Relaxed structures: Fd-3m Mg2GeO4(110) on Pnma LaScO3(001)

1 cell of Mg2GeO4(110) on 1 of LaScO3(001), with [1-10] along [100]; the film is strained by −0.5% and −1.7% in the plane and +1.0% along its normal. The learned potential PET-MAD placed the film on the substrate, for up to three pairs of terminations. DFT then relaxed up to 6 Å on each side of the interface, with the rest of the substrate held and the rest of the film rigid, and the same atoms of each slab alone.

The interface (14 Ge, 14 La, 28 Mg, 98 O and 14 Sc atoms), relaxed in r2SCAN+rVV10:
168
Lattice="5.7861 0 0 0 8.0829 0 0 0 53.76" pbc="T T F"
O 2.027 0.126 6.956
O 2.025 3.919 6.952
O 0.11 6.065 7.396
La 2.761 6.067 7.695
La 3.05 2.028 7.769
Sc 0.2 4.091 7.853
Sc 0.201 8.038 7.854
O 5.535 2.023 7.995
O 4.121 4.442 8.961
O 4.125 7.679 8.964
O 1.122 4.363 9.588
O 1.125 7.756 9.585
O 2.673 2.022 10.065
La 5.508 6.062 10.539
Sc 2.917 4.045 10.624
Sc 2.918 8.081 10.624
La 0.252 2.023 10.689
O 3.098 6.063 11.184
O 4.594 0.462 11.798
O 4.593 3.58 11.798
O 1.713 0.427 12.299
O 1.713 3.614 12.299
O 0.188 6.062 12.891
La 3.147 2.021 13.393
Sc 0 0 13.456
Sc 0 4.041 13.456
La 2.639 6.062 13.518
O 5.598 2.021 14.02
O 4.073 4.469 14.612
O 4.073 7.655 14.612
O 1.18 4.469 15.135
O 1.18 7.655 15.135
O 2.705 2.021 15.728
La 5.532 6.062 16.23
Sc 2.893 0 16.292
Sc 2.893 4.041 16.292
La 0.254 2.021 16.354
O 3.081 6.062 16.856
O 4.606 0.427 17.448
O 4.606 3.614 17.448
O 1.713 0.427 17.971
O 1.713 3.614 17.971
O 0.188 6.062 18.564
Sc 0 0 19.128
La 3.147 2.021 19.066
Sc 0 4.041 19.128
La 2.639 6.062 19.19
O 5.598 2.021 19.692
O 4.073 4.469 20.285
O 4.073 7.655 20.285
O 1.191 4.485 20.779
O 1.183 7.644 20.804
O 2.722 2.016 21.458
Sc 2.879 4.098 21.945
La 5.517 6.051 21.89
Sc 2.88 8.033 21.971
La 0.293 2.018 22.053
O 3.105 6.06 22.623
O 4.623 0.313 23.051
O 4.608 3.667 23.05
O 1.73 3.669 23.581
O 1.765 0.388 23.66
O 0.188 6.053 24.295
La 3.277 2.132 24.561
Sc 0.025 4.071 24.739
Sc 0.008 8.03 24.677
O 5.678 1.987 24.863
La 2.794 6.087 25.102
O 4.016 4.183 25.982
O 4.041 0.106 26.089
O 1.149 3.859 26.374
O 1.196 7.943 26.368
Mg 0.916 1.849 26.512
O 2.561 1.954 27.615
Ge 3.976 0.885 27.703
Mg 2.595 4.013 27.677
Mg 5.423 4.098 27.699
O 2.533 6.035 27.668
O 5.352 1.987 27.841
O 5.419 6.064 27.777
Ge 1.072 6.997 27.865
Mg 3.966 6.03 29.132
Mg 1.081 2.048 29.248
O 1.103 4.04 29.205
O 3.978 4.001 29.176
O 3.954 8.039 29.195
O 1.094 0.013 29.252
O 2.528 2.014 30.66
O 5.435 2.012 30.689
Ge 3.984 3.026 30.66
Ge 1.083 5.029 30.672
O 2.546 6.032 30.65
O 5.405 6.029 30.666
Mg 2.534 8.061 30.682
Mg 5.418 8.059 30.673
O 3.978 0.007 32.119
Mg 1.085 1.999 32.138
Mg 3.977 6.041 32.137
O 1.086 8.033 32.12
O 1.084 4.048 32.155
O 3.979 3.992 32.155
Ge 3.978 0.984 33.605
O 2.507 1.974 33.606
O 5.449 1.975 33.605
Mg 2.532 4.02 33.605
Mg 5.424 4.021 33.605
O 2.556 6.065 33.605
O 5.4 6.067 33.604
Ge 1.085 7.056 33.606
O 3.977 0.007 35.09
Mg 1.084 2 35.072
O 1.085 4.049 35.055
O 3.979 3.992 35.056
Mg 3.979 6.041 35.074
O 1.086 8.033 35.091
O 2.507 2.025 36.539
O 5.449 2.023 36.541
Ge 3.979 3.015 36.541
Ge 1.085 5.025 36.54
O 2.556 6.016 36.541
O 5.4 6.016 36.542
Mg 2.531 8.062 36.541
Mg 5.425 8.061 36.54
O 3.978 0.007 37.99
Mg 1.085 1.999 38.009
O 1.084 4.048 38.026
O 3.979 3.992 38.026
Mg 3.977 6.041 38.008
O 1.086 8.033 37.991
Ge 3.978 0.984 39.476
O 2.507 1.974 39.477
O 5.449 1.975 39.476
Mg 2.532 4.02 39.476
Mg 5.424 4.021 39.476
O 2.556 6.065 39.476
O 5.4 6.067 39.475
Ge 1.085 7.056 39.476
Mg 1.084 2 40.943
O 1.085 4.049 40.925
O 3.979 3.992 40.926
Mg 3.979 6.041 40.944
O 3.977 0.007 40.961
O 1.086 8.033 40.962
O 2.543 2.006 42.445
O 5.41 2.005 42.446
Ge 3.976 3.057 42.424
Ge 1.084 5.036 42.412
O 2.562 6.007 42.404
O 5.393 6.008 42.404
Mg 2.496 8.021 42.394
Mg 5.46 8.021 42.394
O 1.083 4.008 43.841
O 3.977 8.033 43.776
O 1.085 0.016 43.874
Mg 1.083 2.018 43.88
O 3.978 3.948 43.979
Mg 3.978 6.019 43.99
Ge 3.98 1.174 44.95
O 2.525 6.071 45.31
O 5.428 6.072 45.312
O 2.57 1.998 45.409
O 5.389 1.999 45.411
Mg 2.403 4.142 45.4
Mg 5.555 4.144 45.405
Ge 1.085 7.058 45.422
O 1.088 3.693 46.729
Mg 1.088 1.815 46.8
O 1.085 8.037 46.827

The strained slab of Fd-3m Mg2GeO4(110) alone (14 Ge, 28 Mg and 56 O atoms), relaxed in r2SCAN+rVV10:
98
Lattice="5.7861 0 0 0 8.0829 0 0 0 33.6" pbc="T T F"
O 0.93 0.067 6.513
Mg 0.929 6.281 6.496
O 0.929 4.4 6.612
Ge 0.929 1.044 7.918
Mg 2.246 3.958 7.931
Mg 5.398 3.958 7.931
O 2.41 6.11 7.925
O 5.234 6.11 7.925
O 2.37 2.032 8.029
O 5.274 2.032 8.029
Ge 3.822 6.924 8.389
Mg 3.822 2.079 9.35
O 3.822 4.151 9.363
Mg 0.929 6.088 9.444
O 0.929 0.008 9.469
O 0.929 4.094 9.497
O 3.822 0.066 9.564
Mg 2.341 0.079 10.945
Mg 5.303 0.079 10.946
O 2.405 2.094 10.935
O 5.239 2.094 10.935
Ge 0.929 3.067 10.929
Ge 3.823 5.047 10.918
O 2.384 6.094 10.895
O 5.261 6.094 10.895
O 3.822 0.013 12.38
O 0.93 0.07 12.381
Mg 3.821 2.062 12.397
O 0.928 4.055 12.415
O 3.823 4.111 12.416
Mg 0.93 6.104 12.398
Ge 0.93 1.046 13.866
O 2.4 2.038 13.866
O 5.244 2.036 13.864
Mg 2.376 4.083 13.865
Mg 5.269 4.082 13.866
O 2.351 6.128 13.867
O 5.293 6.128 13.866
Ge 3.822 7.119 13.865
Mg 3.823 2.062 15.334
O 0.929 4.054 15.315
O 3.823 4.111 15.316
Mg 0.928 6.103 15.333
O 3.821 0.013 15.35
O 0.93 0.07 15.351
Mg 2.376 0.041 16.801
Mg 5.269 0.042 16.801
O 2.4 2.086 16.801
O 5.244 2.087 16.802
Ge 0.929 3.078 16.8
Ge 3.823 5.088 16.801
O 2.351 6.078 16.8
O 5.293 6.08 16.801
O 3.822 0.013 18.25
O 0.93 0.07 18.251
Mg 3.821 2.062 18.268
O 0.928 4.055 18.286
O 3.823 4.111 18.286
Mg 0.93 6.104 18.269
Ge 0.93 1.046 19.737
O 2.4 2.038 19.736
O 5.244 2.036 19.735
Mg 2.376 4.083 19.736
Mg 5.269 4.082 19.736
O 2.351 6.128 19.737
O 5.293 6.128 19.736
Ge 3.822 7.119 19.736
O 3.821 0.013 21.221
O 0.93 0.07 21.222
Mg 3.823 2.062 21.204
O 0.929 4.054 21.186
O 3.823 4.111 21.187
Mg 0.928 6.103 21.203
Mg 2.34 0.081 22.654
Mg 5.304 0.081 22.654
O 2.406 2.096 22.664
O 5.237 2.095 22.664
Ge 0.928 3.067 22.672
Ge 3.821 5.045 22.684
O 2.388 6.096 22.706
O 5.254 6.098 22.707
O 3.821 0.07 24.037
O 0.929 0.004 24.134
O 0.927 4.095 24.101
Mg 0.928 6.084 24.14
O 3.822 4.155 24.24
Mg 3.822 2.083 24.25
Ge 3.825 6.929 25.21
O 2.369 2.032 25.57
O 5.273 2.031 25.572
Ge 0.929 1.045 25.683
Mg 2.247 3.961 25.66
Mg 5.399 3.959 25.666
O 2.414 6.105 25.669
O 5.233 6.104 25.671
O 0.932 4.409 26.989
O 0.929 0.066 27.088
Mg 0.932 6.287 27.06

The interface (14 Ge, 14 La, 28 Mg, 98 O and 14 Sc atoms), relaxed in r2SCAN+rVV10:
168
Lattice="5.7861 0 0 0 8.0829 0 0 0 53.76" pbc="T T F"
O 3.635 0.083 6.846
O 1.977 3.937 6.914
O 0.246 6.12 7.357
La 3.037 2.162 7.805
Sc 0.191 4.121 7.832
La 2.69 6.165 7.757
Sc 5.449 8.001 7.805
O 5.593 2.027 8.086
O 4.074 4.418 8.881
O 4.284 7.495 9.29
O 1.315 7.734 9.331
O 1.11 4.314 9.588
O 2.726 2.021 10.116
La 5.61 6.052 10.591
La 0.249 2.026 10.67
Sc 2.928 4.052 10.653
Sc 2.899 8.072 10.675
O 3.047 6.041 11.237
O 4.627 3.619 11.784
O 4.588 0.496 11.864
O 1.713 0.427 12.327
O 1.713 3.614 12.327
O 0.188 6.062 12.919
La 3.147 2.021 13.421
Sc 0 0 13.483
Sc 0 4.041 13.483
La 2.639 6.062 13.546
O 5.598 2.021 14.047
O 4.073 4.469 14.64
O 4.073 7.655 14.64
O 1.18 4.469 15.163
O 1.18 7.655 15.163
O 2.705 2.021 15.755
Sc 2.893 0 16.32
Sc 2.893 4.041 16.32
La 5.532 6.062 16.257
La 0.254 2.021 16.382
O 3.081 6.062 16.884
O 4.606 0.427 17.476
O 4.606 3.614 17.476
O 1.713 0.427 17.999
O 1.713 3.614 17.999
O 0.188 6.062 18.592
La 3.147 2.021 19.094
Sc 0 0 19.156
Sc 0 4.041 19.156
La 2.639 6.062 19.218
O 5.598 2.021 19.72
O 4.073 4.469 20.312
O 4.073 7.655 20.312
O 1.181 4.403 20.841
O 1.203 7.707 20.814
O 2.767 2.032 21.458
La 5.548 6.083 21.906
Sc 2.889 0.022 22.002
Sc 2.904 4.014 21.969
La 0.23 2.061 22.084
O 2.901 6.064 22.489
O 4.732 0.095 22.96
O 4.701 4.073 23.048
O 1.75 0.533 23.696
O 1.819 3.638 23.789
O 0.306 6.123 24.616
Sc 0.012 0.114 24.675
O 5.269 2.026 24.745
La 2.911 5.746 24.728
Sc 5.771 3.95 24.812
La 2.985 1.931 25.338
O 3.948 4.134 26.125
O 3.989 7.724 26.131
O 1.094 0.149 26.465
O 1.027 4.319 26.485
Mg 0.705 6.291 26.604
O 5.254 2.047 27.842
O 2.391 2.086 27.771
Mg 5.288 4.027 27.799
Mg 2.434 4.119 27.817
O 2.361 6.156 27.78
Ge 3.817 7.151 27.819
Ge 0.917 1.114 27.937
O 5.215 6.092 27.987
Mg 3.826 2.075 29.238
O 0.938 0.037 29.346
O 3.807 0.063 29.276
O 0.952 4.058 29.318
O 3.832 4.103 29.29
Mg 0.937 6.064 29.356
Mg 2.384 0.048 30.778
Mg 5.268 0.048 30.772
O 2.402 2.072 30.758
O 5.255 2.075 30.77
Ge 0.936 3.07 30.782
Ge 3.838 5.083 30.77
O 2.382 6.096 30.772
O 5.288 6.098 30.8
O 3.83 0.015 32.225
O 0.938 0.072 32.226
Mg 3.829 2.065 32.243
Mg 0.938 6.106 32.244
O 0.936 4.057 32.261
O 3.831 4.114 32.261
Ge 0.938 1.049 33.712
O 2.408 2.041 33.711
O 5.252 2.039 33.71
Mg 2.384 4.086 33.711
Mg 5.277 4.085 33.711
O 2.359 6.131 33.712
O 5.301 6.131 33.711
Ge 3.83 7.122 33.711
O 3.829 0.016 35.196
O 0.938 0.073 35.197
Mg 3.831 2.065 35.179
O 0.937 4.057 35.161
O 3.831 4.114 35.162
Mg 0.936 6.106 35.178
Mg 2.384 0.043 36.647
Mg 5.277 0.044 36.646
O 2.408 2.089 36.647
O 5.252 2.09 36.648
Ge 0.937 3.08 36.646
Ge 3.831 5.091 36.647
O 2.359 6.08 36.645
O 5.301 6.082 36.647
O 3.83 0.015 38.096
O 0.938 0.072 38.097
Mg 3.829 2.065 38.114
O 0.936 4.057 38.131
O 3.831 4.114 38.132
Mg 0.938 6.106 38.115
Ge 0.938 1.049 39.582
O 2.408 2.041 39.582
O 5.252 2.039 39.581
Mg 2.384 4.086 39.582
Mg 5.277 4.085 39.582
O 2.359 6.131 39.583
O 5.301 6.131 39.582
Ge 3.83 7.122 39.581
O 0.937 4.057 41.031
O 3.831 4.114 41.032
Mg 0.936 6.106 41.049
O 3.829 0.016 41.067
O 0.938 0.073 41.067
Mg 3.831 2.065 41.05
Mg 2.348 0.084 42.5
Mg 5.312 0.084 42.5
O 2.414 2.099 42.51
O 5.245 2.098 42.51
Ge 0.936 3.069 42.518
Ge 3.829 5.048 42.529
O 2.396 6.099 42.551
O 5.262 6.1 42.552
O 3.829 0.073 43.883
O 0.935 4.098 43.947
O 0.937 0.006 43.98
Mg 0.936 6.087 43.986
Mg 3.83 2.086 44.096
O 3.83 4.158 44.085
Ge 3.833 6.931 45.056
O 2.378 2.035 45.416
O 5.281 2.033 45.417
Ge 0.937 1.048 45.528
Mg 2.255 3.964 45.506
Mg 5.407 3.962 45.511
O 2.422 6.108 45.515
O 5.242 6.107 45.517
O 0.94 4.412 46.835
O 0.938 0.069 46.933
Mg 0.941 6.29 46.906

The interface (14 Ge, 14 La, 28 Mg, 98 O and 14 Sc atoms), relaxed in r2SCAN+rVV10:
168
Lattice="5.7861 0 0 0 8.0829 0 0 0 53.76" pbc="T T F"
O 3.635 0.083 6.572
O 1.977 3.937 6.64
O 0.246 6.12 7.083
La 3.037 2.162 7.531
La 2.69 6.165 7.483
Sc 5.449 8.001 7.53
Sc 0.191 4.121 7.558
O 5.593 2.027 7.812
O 4.074 4.418 8.607
O 4.284 7.495 9.015
O 1.315 7.734 9.056
O 1.11 4.314 9.314
O 2.726 2.021 9.842
La 5.61 6.052 10.317
La 0.249 2.026 10.395
Sc 2.928 4.052 10.379
Sc 2.899 8.072 10.401
O 3.047 6.041 10.962
O 4.627 3.619 11.51
O 4.588 0.496 11.59
O 1.713 0.427 12.053
O 1.713 3.614 12.053
O 0.188 6.062 12.645
La 3.147 2.021 13.147
Sc 0 0 13.209
Sc 0 4.041 13.209
La 2.639 6.062 13.271
O 5.598 2.021 13.773
O 4.073 4.469 14.366
O 4.073 7.655 14.366
O 1.18 4.469 14.889
O 1.18 7.655 14.889
O 2.705 2.021 15.481
Sc 2.893 0 16.045
Sc 2.893 4.041 16.045
La 5.532 6.062 15.983
La 0.254 2.021 16.108
O 3.081 6.062 16.61
O 4.606 0.427 17.202
O 4.606 3.614 17.202
O 1.713 0.427 17.725
O 1.713 3.614 17.725
O 0.188 6.062 18.317
La 3.147 2.021 18.819
Sc 0 0 18.882
Sc 0 4.041 18.882
La 2.639 6.062 18.944
O 5.598 2.021 19.446
O 4.073 4.469 20.038
O 4.073 7.655 20.038
O 1.25 4.417 20.503
O 1.196 7.713 20.585
O 2.771 1.986 21.212
La 5.553 5.991 21.632
Sc 2.939 0.012 21.698
Sc 2.939 4.002 21.731
La 0.268 1.991 21.803
O 2.902 6.054 22.187
O 4.886 3.832 22.528
O 4.739 0.004 22.75
O 1.735 3.559 23.394
O 1.809 0.419 23.815
O 0.274 6.06 24.312
Sc 5.779 3.914 24.45
La 2.542 6.228 24.425
Sc 5.648 0.04 24.498
O 5.248 1.977 24.54
O 3.925 4.644 24.788
La 2.985 2.436 25.118
O 1.593 4.082 26.195
O 4.627 7.538 26.323
Mg 4.733 5.51 26.45
O 4.735 3.574 26.653
O 3.261 1.615 27.795
Ge 1.745 4.7 27.816
O 3.185 5.75 27.795
O 0.4 1.544 27.894
O 0.329 5.773 27.892
Mg 3.341 7.743 27.921
Ge 4.768 2.55 28.001
Mg 0.236 7.728 27.975
Mg 1.832 1.656 29.236
O 1.794 3.687 29.278
Mg 4.66 5.654 29.338
O 1.809 7.685 29.305
O 4.695 3.63 29.427
O 4.663 7.699 29.405
Ge 4.693 0.647 30.845
O 0.381 1.622 30.8
O 3.219 1.628 30.792
Mg 0.363 3.658 30.809
Mg 3.236 3.655 30.809
O 0.337 5.693 30.803
O 3.247 5.683 30.803
Ge 1.795 6.7 30.794
Mg 1.797 1.631 32.276
O 4.692 3.623 32.259
O 1.798 3.68 32.258
Mg 4.692 5.672 32.277
O 1.799 7.665 32.294
O 4.691 7.721 32.293
O 0.376 1.655 33.744
O 3.22 1.657 33.743
Ge 4.692 2.646 33.744
Ge 1.798 4.657 33.743
O 0.327 5.647 33.745
O 3.269 5.648 33.744
Mg 0.352 7.693 33.744
Mg 3.245 7.694 33.744
Mg 1.799 1.631 35.212
O 4.692 3.623 35.229
O 1.797 3.68 35.229
Mg 4.691 5.672 35.211
O 1.799 7.665 35.194
O 4.691 7.722 35.193
Ge 4.691 0.615 36.679
O 0.376 1.606 36.679
O 3.22 1.606 36.68
Mg 0.352 3.652 36.679
Mg 3.245 3.651 36.679
O 0.327 5.698 36.678
O 3.269 5.696 36.679
Ge 1.799 6.688 36.68
Mg 1.797 1.631 38.146
O 4.692 3.623 38.13
O 1.798 3.68 38.129
Mg 4.692 5.672 38.147
O 1.799 7.665 38.165
O 4.691 7.721 38.164
O 0.376 1.655 39.614
O 3.22 1.657 39.613
Ge 4.692 2.646 39.615
Ge 1.798 4.657 39.614
O 0.327 5.647 39.616
O 3.269 5.648 39.615
Mg 0.352 7.693 39.614
Mg 3.245 7.694 39.615
Mg 1.799 1.631 41.083
O 4.692 3.623 41.1
O 1.797 3.68 41.099
Mg 4.691 5.672 41.082
O 1.799 7.665 41.065
O 4.691 7.722 41.064
Ge 4.686 0.675 42.495
Ge 1.793 6.633 42.492
O 0.379 1.643 42.564
O 3.211 1.64 42.559
Mg 0.353 3.65 42.582
Mg 3.251 3.651 42.591
O 0.332 5.649 42.556
O 3.265 5.666 42.565
O 4.695 7.641 43.87
O 1.763 7.707 43.893
O 4.702 3.59 44.03
Mg 4.727 5.583 44.12
Mg 1.741 1.749 44.193
O 1.844 3.755 44.164
Mg 3.229 7.674 45.105
Mg 0.327 7.735 45.162
O 3.208 1.417 45.456
O 0.242 1.504 45.52
Ge 4.579 2.501 45.503
O 3.327 5.85 45.597
O 0.392 5.872 45.59
Ge 1.946 4.754 45.671
O 4.243 3.496 46.837
Mg 5.493 4.797 47.113
O 1.488 4.173 47.207

The strained slab of Fd-3m Mg2GeO4(110) alone (14 Ge, 28 Mg and 56 O atoms), relaxed in r2SCAN+rVV10:
98
Lattice="5.7861 0 0 0 8.0829 0 0 0 34.56" pbc="T T F"
O 2.108 4.163 6.746
Mg 3.894 4.802 6.82
O 5.133 3.486 7.101
Ge 1.664 4.743 8.287
O 3.361 1.502 8.434
Ge 4.81 2.503 8.449
O 0.289 5.848 8.36
O 3.22 5.865 8.366
O 0.398 1.418 8.498
Mg 0.382 7.674 8.845
Mg 3.284 7.733 8.791
Mg 1.864 1.747 9.767
O 1.769 3.752 9.796
Mg 4.673 5.583 9.838
O 4.696 3.59 9.922
O 4.703 7.641 10.085
O 1.847 7.704 10.062
O 0.4 1.638 11.396
O 3.232 1.642 11.392
Mg 0.359 3.649 11.37
Mg 3.257 3.648 11.375
O 3.281 5.648 11.397
O 0.345 5.663 11.39
Ge 4.71 0.673 11.465
Ge 1.818 6.631 11.466
Mg 1.812 1.629 12.877
O 4.707 3.621 12.86
O 1.812 3.678 12.859
Mg 4.706 5.67 12.878
O 1.814 7.662 12.895
O 4.705 7.719 12.895
O 0.391 1.652 14.345
O 3.235 1.654 14.344
Ge 4.707 2.644 14.345
Ge 1.812 4.654 14.345
O 0.342 5.645 14.346
O 3.284 5.645 14.345
Mg 0.367 7.69 14.345
Mg 3.259 7.691 14.345
Mg 1.813 1.628 15.813
O 4.707 3.621 15.831
O 1.812 3.677 15.83
Mg 4.705 5.67 15.812
O 1.813 7.662 15.796
O 4.705 7.719 15.795
Ge 4.705 0.613 17.28
O 0.391 1.604 17.28
O 3.235 1.603 17.282
Mg 0.366 3.65 17.281
Mg 3.26 3.649 17.28
O 0.342 5.696 17.279
O 3.284 5.694 17.28
Ge 1.813 6.686 17.281
Mg 1.812 1.629 18.748
O 4.707 3.621 18.731
O 1.812 3.678 18.73
Mg 4.706 5.67 18.749
O 1.814 7.662 18.766
O 4.705 7.719 18.765
O 0.391 1.652 20.216
O 3.235 1.654 20.215
Ge 4.707 2.644 20.216
Ge 1.812 4.654 20.215
O 0.342 5.645 20.217
O 3.284 5.645 20.216
Mg 0.367 7.69 20.216
Mg 3.259 7.691 20.216
Mg 1.813 1.628 21.684
O 4.707 3.621 21.701
O 1.812 3.677 21.701
Mg 4.705 5.67 21.683
O 1.813 7.662 21.666
O 4.705 7.719 21.665
Ge 4.7 0.672 23.096
Ge 1.808 6.631 23.094
O 0.394 1.641 23.165
O 3.225 1.638 23.16
Mg 0.368 3.648 23.183
Mg 3.266 3.648 23.192
O 0.347 5.647 23.157
O 3.28 5.663 23.166
O 4.709 7.638 24.471
O 1.778 7.705 24.494
O 4.717 3.588 24.631
Mg 4.742 5.581 24.722
Mg 1.756 1.746 24.794
O 1.858 3.753 24.765
Mg 3.243 7.672 25.706
Mg 0.341 7.733 25.764
O 3.222 1.414 26.057
O 0.256 1.502 26.121
Ge 4.594 2.498 26.104
O 3.342 5.848 26.198
O 0.406 5.87 26.191
Ge 1.96 4.751 26.272
O 4.258 3.494 27.438
Mg 5.507 4.794 27.715
O 1.503 4.17 27.808
